Relaxed surfaces of Sc2SnO (Pnma)

Miller indices refer to the conventional cell with roughly a = 9.9 Å, b = 3.4 Å, c = 9.3 Å. A slab's termination, or an adsorbate's site, needn't be the most stable one. Unless it was free, the lattice is the bulk crystal's, which may come from another functional.

A (210) slab (16 O, 32 Sc and 16 Sn atoms, net moment 7.3 μB), relaxed in r2SCAN:
64
Lattice="9.2768 0 0 0 11.9503 0 0 0 24.8821" pbc="T T F"
O 0.937 3.481 7.428
O 3.7 9.458 7.43
Sn 3.535 1.063 7.953
Sc 2.695 4.148 8.013
Sn 1.101 7.035 7.953
Sc 1.942 10.125 8.015
Sc 0.561 1.631 8.21
Sc 8.7 4.564 8.207
Sc 4.075 7.609 8.211
Sc 5.213 10.542 8.211
Sn 5.773 5.191 8.255
Sn 8.145 11.158 8.258
Sc 6.184 2.249 8.744
Sc 7.724 8.216 8.741
O 8.154 2.698 8.918
O 5.757 8.675 8.921
O 0.92 1.444 10.205
O 3.716 7.42 10.207
Sn 1.101 5.083 10.632
Sn 3.534 11.056 10.638
Sc 2.736 2.166 10.76
Sc 1.899 8.141 10.759
Sc 8.598 2.507 10.978
Sc 4.116 5.517 10.998
Sc 5.314 8.482 10.98
Sc 0.519 11.494 10.999
Sc 7.478 5.925 11.394
Sc 6.431 11.905 11.395
Sn 5.708 2.997 11.585
Sn 8.205 8.97 11.584
O 8.252 0.646 11.838
O 5.66 6.621 11.838
O 3.614 5.462 13.044
O 1.021 11.437 13.044
Sn 1.069 3.111 13.297
Sn 3.566 9.089 13.298
Sc 2.84 0.183 13.488
Sc 1.793 6.153 13.487
Sc 8.755 0.591 13.884
Sc 3.96 3.601 13.904
Sc 5.157 6.565 13.883
Sc 0.676 9.576 13.902
Sc 7.375 3.942 14.122
Sc 6.537 9.917 14.124
Sn 5.74 1.026 14.25
Sn 8.172 7.003 14.244
O 5.558 4.664 14.677
O 8.354 10.639 14.676
O 3.516 3.41 15.964
O 1.119 9.384 15.961
Sc 1.545 3.86 16.138
Sc 3.086 9.843 16.141
Sn 1.134 0.918 16.627
Sn 3.507 6.9 16.624
Sc 4.062 1.545 16.675
Sc 5.2 4.477 16.672
Sc 0.575 7.517 16.671
Sc 8.713 10.45 16.671
Sc 7.333 1.96 16.869
Sn 8.174 5.046 16.929
Sc 6.581 7.933 16.867
Sn 5.74 11.023 16.929
O 5.575 2.627 17.454
O 8.339 8.6 17.452

A (110) slab (16 O, 32 Sc and 16 Sn atoms, net moment 6.9 μB), relaxed in r2SCAN with the first 24 atoms held:
64
Lattice="9.2768 0 0 0 10.3685 0 0 0 27.4571" pbc="T T F"
O 5.649 7.372 11.348
Sc 2.833 2.748 11.544
Sc 8.683 3.2 11.703
Sn 5.756 3.823 11.921
Sn 3.524 10.126 12.313
Sc 0.594 0.353 12.522
Sc 6.44 0.843 12.694
O 3.628 6.578 12.887
O 8.267 1.597 12.959
Sc 1.802 7.332 13.152
Sc 5.233 7.823 13.324
Sn 8.162 8.418 13.532
Sn 1.117 4.352 13.925
Sc 4.045 4.975 14.143
Sc 7.472 5.428 14.302
O 1.01 0.804 14.498
O 5.649 6.237 14.585
Sc 2.833 1.613 14.782
Sc 8.683 2.065 14.94
Sn 5.756 2.688 15.159
Sn 3.524 8.991 15.551
Sc 0.594 9.586 15.76
Sc 6.44 10.076 15.931
O 3.628 5.443 16.125
Sn 1.206 6.56 7.594
Sc 4.173 7.154 7.735
O 1.012 3.008 8.005
O 5.773 8.295 7.982
Sc 7.583 7.514 8.08
Sn 5.827 4.895 8.338
Sc 2.74 3.882 8.377
Sc 8.785 4.271 8.458
Sn 3.589 0.869 9.214
Sc 0.647 1.502 9.303
Sc 6.271 2.194 9.572
O 3.714 7.706 9.596
O 8.228 2.687 9.66
Sc 1.883 8.547 9.818
Sc 5.351 8.946 9.93
Sn 8.245 9.563 10.176
Sn 1.119 5.537 10.624
Sc 4.082 6.109 10.9
Sc 7.47 6.566 11.116
O 0.997 1.963 11.257
O 8.285 0.461 16.208
Sc 1.798 6.223 16.342
Sc 5.197 6.7 16.565
Sn 8.161 7.255 16.836
Sn 1.039 3.228 17.285
Sc 3.931 3.863 17.538
Sc 7.393 4.252 17.646
O 1.051 10.107 17.803
Sc 3.004 0.244 17.901
O 5.566 5.104 17.871
Sc 8.636 0.926 18.162
Sn 5.692 1.573 18.26
Sc 0.497 8.525 19.005
Sn 3.454 7.914 19.141
Sc 6.537 8.921 19.089
Sc 1.694 5.286 19.383
O 3.506 4.513 19.482
O 8.269 9.788 19.458
Sc 5.108 5.653 19.733
Sn 8.076 6.238 19.872

A (101) slab (8 O, 16 Sc and 8 Sn atoms, net moment 3 μB), relaxed in r2SCAN with the first 12 atoms held:
32
Lattice="3.4305 0 0 0 13.4832 0 0 0 27.433" pbc="T T F"
O 2.573 10.174 11.181
Sn 2.573 6.594 11.647
Sc 0.858 9.104 11.622
Sc 2.573 12.05 11.914
Sc 0.858 4.255 12.913
Sn 2.573 1.404 13.251
Sn 0.858 10.662 14.182
Sc 2.573 7.765 14.555
Sc 0.858 0.02 15.507
Sc 2.573 2.94 15.83
Sn 0.858 5.439 15.817
O 0.858 1.857 16.282
Sn 0.858 4.341 7.418
Sc 2.573 1.699 7.855
Sn 0.858 12.61 9.003
Sc 0.858 6.944 9.097
Sc 2.573 10.147 9.144
O 0.858 8.977 9.213
O 2.573 2.029 9.773
Sc 2.573 4.097 9.994
Sc 0.858 1.539 10.797
O 0.858 3.59 11.053
O 2.573 8.461 16.397
Sc 2.573 10.515 16.644
Sc 0.858 7.953 17.459
O 0.858 10.023 17.668
O 2.573 3.064 18.246
Sc 0.858 1.894 18.315
Sc 2.573 5.097 18.361
Sn 2.573 12.915 18.457
Sc 0.858 10.351 19.589
Sn 2.573 7.711 20.032

A (010) slab (12 O, 24 Sc and 12 Sn atoms, net moment 6.7 μB), relaxed in r2SCAN:
48
Lattice="9.2768 0 0 0 9.7845 0 0 0 23.4762" pbc="T T F"
O 3.502 0.211 7.413
O 1.134 5.104 7.414
Sc 5.131 1.313 7.563
Sn 8.1 1.932 7.577
Sc 8.782 6.205 7.562
Sn 5.812 6.823 7.575
Sc 1.662 0.805 7.832
Sc 2.974 5.697 7.833
Sc 0.683 3.816 9.031
Sc 3.952 8.708 9.03
O 5.57 0.217 9.139
Sn 3.574 3.137 9.147
Sc 6.517 4.198 9.052
O 8.343 5.111 9.139
Sn 1.061 8.03 9.145
Sc 7.396 9.09 9.052
Sn 8.171 1.869 10.668
Sn 5.74 6.759 10.666
Sc 5.188 1.247 10.927
O 1.019 4.763 10.885
Sc 8.724 6.142 10.926
O 3.615 9.654 10.885
Sc 1.784 0.679 10.989
Sc 2.852 5.57 10.99
Sc 0.55 3.645 12.55
Sc 6.423 4.214 12.487
Sc 4.085 8.535 12.55
Sc 7.49 9.106 12.486
O 5.658 0.129 12.591
O 8.254 5.023 12.591
Sn 3.532 3.024 12.809
Sn 1.102 7.917 12.81
Sn 8.212 1.756 14.329
O 0.931 4.675 14.337
Sn 5.7 6.647 14.331
O 3.704 9.566 14.338
Sc 1.879 0.695 14.425
Sc 5.322 1.076 14.445
Sc 2.758 5.587 14.424
Sc 8.59 5.969 14.446
Sc 6.3 4.087 15.644
Sc 7.613 8.979 15.643
Sn 3.462 2.961 15.9
Sc 0.493 3.58 15.913
Sn 1.173 7.854 15.901
Sc 4.144 8.472 15.914
O 8.141 4.681 16.063
O 5.773 9.573 16.063
